Relaxed crystal structures

RbGdPdO3 (C2/m), relaxed in r2SCAN:
{"group": "C2/m", "cell": {"a": 13.095, "b": 3.918, "c": 7.692, "beta": 104.08}, "sites": [["Rb", "4i", 0.1414, 0, 0.0609], ["Gd", "4i", 0.15, 0, 0.5728], ["Pd", "4i", 0.4916, 0, 0.7114], ["O", "4i", 0.0071, 0, 0.3219], ["O", "4i", 0.3288, 0, 0.6248], ["O", "4i", 0.3495, 0, 0.2411]]}

RbGdO2 (R-3m), relaxed in r2SCAN:
{"group": "R-3m", "cell": {"a": 3.542, "c": 19.568}, "sites": [["Rb", "3a", 0, 0, 0], ["Gd", "3b", 0, 0, 0.5], ["O", "6c", 0, 0, 0.2261]]}

Rb2Gd4Pd2O9 (C2/m), relaxed in r2SCAN:
{"group": "C2/m", "cell": {"a": 13.097, "b": 3.925, "c": 12.499, "beta": 124.74}, "sites": [["Rb", "4i", 0.8407, 0, 0.4579], ["Gd", "4i", 0.0364, 0, 0.1844], ["Gd", "4i", 0.7132, 0, 0.0961], ["Pd", "4i", 0.4169, 0, 0.2917], ["O", "4i", 0.926, 0, 0.2829], ["O", "4i", 0.2384, 0, 0.2452], ["O", "4i", 0.5793, 0, 0.3047], ["O", "4i", 0.8366, 0, 0.0202], ["O", "2b", 0, 0.5, 0]]}

Rb2Gd4Pd2O9 (C2/m), relaxed in r2SCAN:
{"group": "C2/m", "cell": {"a": 13.096, "b": 3.925, "c": 11.88, "beta": 120.2}, "sites": [["Rb", "4i", 0.1173, 0, 0.4579], ["Gd", "4i", 0.1171, 0, 0.9039], ["Gd", "4i", 0.3521, 0, 0.8157], ["Pd", "4i", 0.3748, 0, 0.2918], ["O", "2a", 0, 0, 0], ["O", "4i", 0.1432, 0, 0.7172], ["O", "4i", 0.2253, 0, 0.3047], ["O", "4i", 0.3165, 0, 0.9799], ["O", "4i", 0.4932, 0, 0.7547]]}

Rb4PdO3 (Imma), relaxed in r2SCAN:
{"group": "Imma", "cell": {"a": 16.512, "b": 6.562, "c": 6.617}, "sites": [["Rb", "8f", 0.1659, 0, 0], ["Rb", "8f", 0.3886, 0, 0], ["Pd", "4e", 0, 0.25, 0.0009], ["O", "8h", 0, -0.003, 0.1966], ["O", "4c", 0.25, 0.25, 0.25]]}

Rb7Pd4O8 (C2/m), relaxed in r2SCAN:
{"group": "C2/m", "cell": {"a": 11.169, "b": 3.164, "c": 21.032, "beta": 100.04}, "sites": [["Rb", "2a", 0, 0, 0], ["Rb", "4i", 0.611, 0, 0.2053], ["Rb", "4i", 0.8761, 0, 0.3003], ["Rb", "4i", 0.3662, 0, 0.4568], ["Pd", "4i", 0.8616, 0, 0.1368], ["Pd", "4i", 0.6216, 0, 0.3777], ["O", "4i", 0.4192, 0, 0.0906], ["O", "4i", 0.3125, 0, 0.1878], ["O", "4i", 0.1772, 0, 0.3273], ["O", "4i", 0.066, 0, 0.4287]]}

Rb3Gd5O9 (P3m1), relaxed in r2SCAN:
{"group": "P3m1", "cell": {"a": 3.612, "c": 25.623}, "sites": [["Rb", "1a", 0, 0, 0], ["O", "1b", "1/3", "2/3", 0.0782], ["Gd", "1c", "2/3", "1/3", 0.1246], ["O", "1a", 0, 0, 0.1627], ["O", "1c", "2/3", "1/3", 0.236], ["Gd", "1a", 0, 0, 0.2494], ["O", "1b", "1/3", "2/3", 0.3225], ["Gd", "1c", "2/3", "1/3", 0.3676], ["O", "1a", 0, 0, 0.4102], ["Rb", "1b", "1/3", "2/3", 0.4955], ["O", "1c", "2/3", "1/3", 0.5737], ["Gd", "1a", 0, 0, 0.6199], ["O", "1b", "1/3", "2/3", 0.6624], ["Rb", "1c", "2/3", "1/3", 0.7477], ["O", "1a", 0, 0, 0.826], ["Gd", "1b", "1/3", "2/3", 0.8722], ["O", "1c", "2/3", "1/3", 0.9147]]}

Rb13O7 (Imm2), relaxed in r2SCAN:
{"group": "Imm2", "cell": {"a": 4.583, "b": 34.305, "c": 6.773}, "sites": [["O", "2a", 0, 0, 0.025], ["O", "4d", 0, 0.4253, 0.9611], ["O", "4d", 0, 0.1439, -0.0229], ["O", "4d", 0, 0.2852, -0.0304], ["Rb", "2b", 0, 0.5, 0.7556], ["Rb", "4d", 0, 0.0743, 0.213], ["Rb", "4d", 0, 0.0546, 0.7097], ["Rb", "4d", 0, 0.3544, 0.7309], ["Rb", "4d", 0, 0.3643, 0.2308], ["Rb", "4d", 0, 0.2169, 0.2173], ["Rb", "4d", 0, 0.2105, 0.719]]}

Gd2O (R-3m), relaxed in r2SCAN:
{"group": "R-3m", "cell": {"a": 3.485, "c": 18.521}, "sites": [["O", "3a", 0, 0, 0], ["Gd", "6c", 0, 0, 0.2565]]}

Gd2O (Pn-3m), relaxed in r2SCAN:
{"group": "Pn-3m", "origin": 1, "cell": {"a": 5.299}, "sites": [["O", "2a", 0, 0, 0], ["Gd", "4b", 0.25, 0.25, 0.25]]}

RbPd2O4 (P2/m), relaxed in r2SCAN:
{"group": "P2/m", "cell": {"a": 11.12, "b": 3.08, "c": 7.967, "beta": 122.56}, "sites": [["Rb", "2m", 0.1433, 0, 0.4394], ["Pd", "1b", 0, 0.5, 0], ["Pd", "1e", 0.5, 0.5, 0], ["Pd", "2m", 0.76, 0, 0.0728], ["O", "2n", 0.8736, 0.5, 0.2524], ["O", "2m", 0.8663, 0, -0.0608], ["O", "2m", 0.6224, 0, 0.171], ["O", "2n", 0.6336, 0.5, 0.9025]]}

Rb2Pd5O10 (C2/m), no spin, relaxed in r2SCAN:
{"group": "C2/m", "cell": {"a": 27.395, "b": 3.073, "c": 7.975, "beta": 120.12}, "sites": [["Rb", "4i", 0.0573, 0, 0.4303], ["Pd", "2b", 0, 0.5, 0], ["Pd", "4i", 0.9051, 0, 0.0899], ["Pd", "4i", 0.3018, 0, 0.0308], ["O", "4i", 0.4501, 0, 0.2617], ["O", "4i", 0.9472, 0, 0.9492], ["O", "4i", 0.8501, 0, 0.1948], ["O", "4i", 0.3552, 0, 0.9285], ["O", "4i", 0.7533, 0, 0.87]]}

Gd2Pd2O5 (P42/m), relaxed in r2SCAN:
{"group": "P4_2/m", "cell": {"a": 6.472, "c": 5.507}, "sites": [["Gd", "4j", 0.2582, 0.1046, 0], ["Pd", "4j", 0.3003, 0.5957, 0], ["O", "2e", 0, 0, 0.25], ["O", "8k", 0.1919, 0.3972, 0.2583]]}
